Relaxed structures from a DFT study of SiCl adsorbed on Si-terminated HfSi(210) (axes b < c < a)

They can include metastable forms and reference structures, such as a clean host or a free molecule. Learned potentials proposed many of the starting structures, and made any amorphous part.

A slab (ClHf24Si25), relaxed in rev-vdW-DF2 with the first 20 atoms held:
50
Lattice="11.48 0 0 -4.7718 9.3161 0 0 0 22.5" pbc="T T F"
Si 0.788 1.233 6
Si 4.815 4.577 6
Si -1.598 5.891 6
Si 2.429 9.235 6
Hf 9.566 1.217 6.156
Hf 3.223 2.393 6.156
Hf 7.18 5.875 6.156
Hf 0.837 7.051 6.156
Hf 6.514 2.595 6.669
Hf 0.172 3.771 6.669
Hf 4.129 7.253 6.669
Hf -2.214 8.428 6.669
Si 4.923 0.411 6.825
Si 8.95 3.754 6.825
Si 2.537 5.069 6.825
Si 6.564 8.412 6.825
Si 2.329 3.303 8.543
Si 7.395 4.618 8.543
Si -0.057 7.961 8.543
Si 5.009 9.276 8.543
Hf 4.691 4.613 8.748
Hf 0.737 1.106 8.762
Hf -1.636 5.763 8.762
Hf 2.303 9.271 8.755
Hf 4.024 1.351 9.223
Hf 9.184 2.49 9.247
Hf 6.79 7.143 9.242
Hf 1.641 5.994 9.259
Si -2.304 8.416 9.344
Si 6.457 2.524 9.358
Si 0.082 3.759 9.392
Si 4.062 7.183 9.353
Hf 2.268 3.293 11.168
Hf 7.387 4.525 11.185
Hf -0.158 7.996 11.201
Hf 4.993 9.187 11.182
Si 4.966 3.318 11.345
Si -2.542 6.733 11.295
Si 2.576 7.965 11.332
Si -0.143 2.076 11.353
Hf 1.603 0.096 11.625
Hf 6.746 1.226 11.627
Hf 4.425 5.903 11.609
Hf -0.785 4.763 11.78
Si 3.998 1.202 12.043
Si 9.035 2.518 12.044
Si 1.77 5.756 12.115
Si 6.691 7.211 12.067
Si 0.359 6.922 13.645
Cl -0.867 5.034 14.28

A slab (ClHf24Si25), relaxed in rev-vdW-DF2 with the first 20 atoms held:
50
Lattice="11.48 0 0 -4.7718 9.3161 0 0 0 22.5" pbc="T T F"
Si 0.788 1.233 6
Si 4.815 4.577 6
Si -1.598 5.891 6
Si 2.429 9.235 6
Hf 9.566 1.217 6.156
Hf 3.223 2.393 6.156
Hf 7.18 5.875 6.156
Hf 0.837 7.051 6.156
Hf 6.514 2.595 6.669
Hf 0.172 3.771 6.669
Hf 4.129 7.253 6.669
Hf -2.214 8.428 6.669
Si 4.923 0.411 6.825
Si 8.95 3.754 6.825
Si 2.537 5.069 6.825
Si 6.564 8.412 6.825
Si 2.329 3.303 8.543
Si 7.395 4.618 8.543
Si -0.057 7.961 8.543
Si 5.009 9.276 8.543
Hf 0.76 1.099 8.743
Hf 4.69 4.603 8.749
Hf -1.658 5.779 8.774
Hf 2.303 9.263 8.75
Hf 4.03 1.334 9.246
Hf 9.172 2.499 9.241
Hf 1.641 6.009 9.227
Hf 6.798 7.143 9.247
Si 4.065 7.176 9.347
Si 6.452 2.517 9.355
Si 0.079 3.785 9.358
Si -2.309 8.428 9.427
Si -0.22 2.026 11.114
Hf 2.251 3.3 11.184
Hf 7.389 4.516 11.189
Hf -0.132 7.975 11.198
Hf 4.958 9.149 11.173
Si 4.97 3.307 11.348
Si -2.533 6.742 11.399
Si 2.563 7.962 11.351
Hf 6.74 1.216 11.619
Hf 4.35 5.887 11.621
Hf -0.806 4.701 11.704
Hf 1.533 0.165 11.838
Si 4.042 1.163 12.033
Si 1.611 5.853 12.04
Si 6.647 7.158 12.044
Si 9.025 2.504 12.072
Si 0.685 2.879 13.257
Cl 0.722 0.694 14.231

A slab (ClHf24Si25), relaxed in rev-vdW-DF2 with the first 20 atoms held:
50
Lattice="11.48 0 0 -4.7718 9.3161 0 0 0 22.5" pbc="T T F"
Si 0.788 1.233 6
Si 4.815 4.577 6
Si -1.598 5.891 6
Si 2.429 9.235 6
Hf 9.566 1.217 6.156
Hf 3.223 2.393 6.156
Hf 7.18 5.875 6.156
Hf 0.837 7.051 6.156
Hf 6.514 2.595 6.669
Hf 0.172 3.771 6.669
Hf 4.129 7.253 6.669
Hf -2.214 8.428 6.669
Si 4.923 0.411 6.825
Si 8.95 3.754 6.825
Si 2.537 5.069 6.825
Si 6.564 8.412 6.825
Si 2.329 3.303 8.543
Si 7.395 4.618 8.543
Si -0.057 7.961 8.543
Si 5.009 9.276 8.543
Hf 4.684 4.609 8.744
Hf 0.741 1.11 8.768
Hf -1.64 5.757 8.758
Hf 2.302 9.273 8.758
Hf 4.028 1.336 9.247
Hf 9.187 2.49 9.249
Hf 1.635 5.996 9.247
Hf 6.796 7.144 9.236
Si 4.07 7.178 9.342
Si -2.303 8.417 9.349
Si 6.456 2.521 9.359
Si 0.088 3.763 9.394
Hf 2.268 3.341 11.187
Hf 7.392 4.54 11.193
Hf -0.125 8.012 11.182
Hf 5.028 9.15 11.168
Si -0.094 2.073 11.342
Si 4.963 3.324 11.33
Si -2.523 6.761 11.291
Si 2.588 7.988 11.355
Hf 1.611 0.084 11.633
Hf 6.734 1.241 11.639
Hf 4.375 5.906 11.617
Hf -0.811 4.75 11.799
Si 9.106 2.375 12.049
Si 1.647 5.863 12.04
Si 6.676 7.208 12.045
Si 4.002 1.2 12.074
Si 8.351 3.952 13.607
Cl -1.052 4.836 14.312

A slab (ClHf24Si25), relaxed in rev-vdW-DF2 with the first 20 atoms held:
50
Lattice="11.48 0 0 -4.7718 9.3161 0 0 0 22.5" pbc="T T F"
Si 0.788 1.233 6
Si 4.815 4.577 6
Si -1.598 5.891 6
Si 2.429 9.235 6
Hf 9.566 1.217 6.156
Hf 3.223 2.393 6.156
Hf 7.18 5.875 6.156
Hf 0.837 7.051 6.156
Hf 6.514 2.595 6.669
Hf 0.172 3.771 6.669
Hf 4.129 7.253 6.669
Hf -2.214 8.428 6.669
Si 4.923 0.411 6.825
Si 8.95 3.754 6.825
Si 2.537 5.069 6.825
Si 6.564 8.412 6.825
Si 2.329 3.303 8.543
Si 7.395 4.618 8.543
Si -0.057 7.961 8.543
Si 5.009 9.276 8.543
Hf 2.303 9.284 8.738
Hf 0.749 1.11 8.751
Hf 4.695 4.614 8.768
Hf -1.642 5.774 8.751
Hf 4.022 1.34 9.21
Hf 9.187 2.472 9.235
Hf 1.641 6.013 9.231
Si 0.081 3.77 9.344
Hf 6.793 7.138 9.27
Si -2.313 8.418 9.35
Si 6.463 2.52 9.429
Si 4.071 7.196 9.356
Hf 2.27 3.386 11.176
Hf 7.456 4.508 11.214
Hf -0.151 8.043 11.175
Hf 5.024 9.199 11.183
Si -0.103 2.093 11.328
Si -2.508 6.754 11.344
Si 2.556 8.031 11.29
Si 4.984 3.39 11.388
Hf 1.607 0.094 11.632
Hf -0.768 4.759 11.625
Hf 4.301 5.955 11.673
Hf 6.76 1.254 11.947
Si 3.952 1.274 12.002
Si 9.144 2.537 12.033
Si 1.583 5.917 12.05
Si 6.671 7.213 12.093
Si 6.075 5.052 13.384
Cl 6.762 0.956 14.291

A slab (ClHf24Si25), relaxed in rev-vdW-DF2 with the first 20 atoms held:
50
Lattice="11.48 0 0 -4.7718 9.3161 0 0 0 22.5" pbc="T T F"
Si 0.788 1.233 6
Si 4.815 4.577 6
Si -1.598 5.891 6
Si 2.429 9.235 6
Hf 9.566 1.217 6.156
Hf 3.223 2.393 6.156
Hf 7.18 5.875 6.156
Hf 0.837 7.051 6.156
Hf 6.514 2.595 6.669
Hf 0.172 3.771 6.669
Hf 4.129 7.253 6.669
Hf -2.214 8.428 6.669
Si 4.923 0.411 6.825
Si 8.95 3.754 6.825
Si 2.537 5.069 6.825
Si 6.564 8.412 6.825
Si 2.329 3.303 8.543
Si 7.395 4.618 8.543
Si -0.057 7.961 8.543
Si 5.009 9.276 8.543
Hf 4.685 4.613 8.748
Hf -1.642 5.764 8.749
Hf 0.742 1.106 8.762
Hf 2.3 9.275 8.751
Hf 4.025 1.341 9.248
Hf 9.172 2.497 9.24
Hf 1.636 5.994 9.227
Hf 6.788 7.135 9.243
Si 0.078 3.754 9.343
Si -2.313 8.419 9.35
Si 6.447 2.529 9.35
Si 4.066 7.178 9.406
Hf 2.237 3.355 11.182
Hf 7.403 4.51 11.169
Hf -0.136 8.017 11.178
Hf 4.967 9.194 11.224
Si -2.458 6.723 11.322
Si 2.54 7.99 11.32
Si -0.144 2.073 11.353
Si 4.947 3.345 11.351
Hf 1.595 0.085 11.635
Hf 6.733 1.259 11.627
Hf -0.778 4.728 11.625
Hf 4.357 5.933 11.803
Si 9.041 2.544 12.046
Si 1.572 5.877 12.027
Si 6.782 7.109 11.989
Si 3.985 1.214 12.065
Si 5.498 8.14 13.644
Cl 4.338 6.155 14.321
